Relaxed crystal structures

Zr3Ti2Si3B (P63/mcm), relaxed in r2SCAN:
{"group": "P6_3/mcm", "cell": {"a": 7.895, "c": 5.362}, "sites": [["Ti", "4d", "1/3", "2/3", 0], ["Zr", "6g", 0.2497, 0, 0.25], ["B", "2b", 0, 0, 0], ["Si", "6g", 0.598, 0, 0.25]]}

Zr3Nb2BeSi3 (P63/mcm), relaxed in r2SCAN:
{"group": "P6_3/mcm", "cell": {"a": 7.965, "c": 5.449}, "sites": [["Nb", "4d", "1/3", "2/3", 0], ["Zr", "6g", 0.2663, 0, 0.25], ["Be", "2b", 0, 0, 0], ["Si", "6g", 0.6109, 0, 0.25]]}

Zr3Nb2Ge3B (Cmcm), relaxed in r2SCAN:
{"group": "Cmcm", "cell": {"a": 13.675, "b": 7.994, "c": 5.551}, "sites": [["Zr", "8e", 0.333, 0, 0], ["Zr", "4c", 0, 0.2466, 0.25], ["Nb", "8g", 0.1188, 0.8849, 0.25], ["B", "4a", 0, 0, 0], ["Ge", "4c", 0, 0.6117, 0.25], ["Ge", "8g", 0.2987, 0.7006, 0.25]]}

Zr3Nb2Ge3B (Cmc21), relaxed in r2SCAN:
{"group": "Cmc2_1", "cell": {"a": 13.361, "b": 6.921, "c": 6.78}, "sites": [["Nb", "8b", 0.1246, 0.0745, 0.18], ["Zr", "8b", 0.1369, 0.424, 0.8356], ["Zr", "4a", 0, 0.7639, 0.0165], ["B", "4a", 0, 0.883, 0.388], ["Ge", "4a", 0, 0.6375, 0.6242], ["Ge", "8b", 0.2098, 0.7634, 0.0176]]}
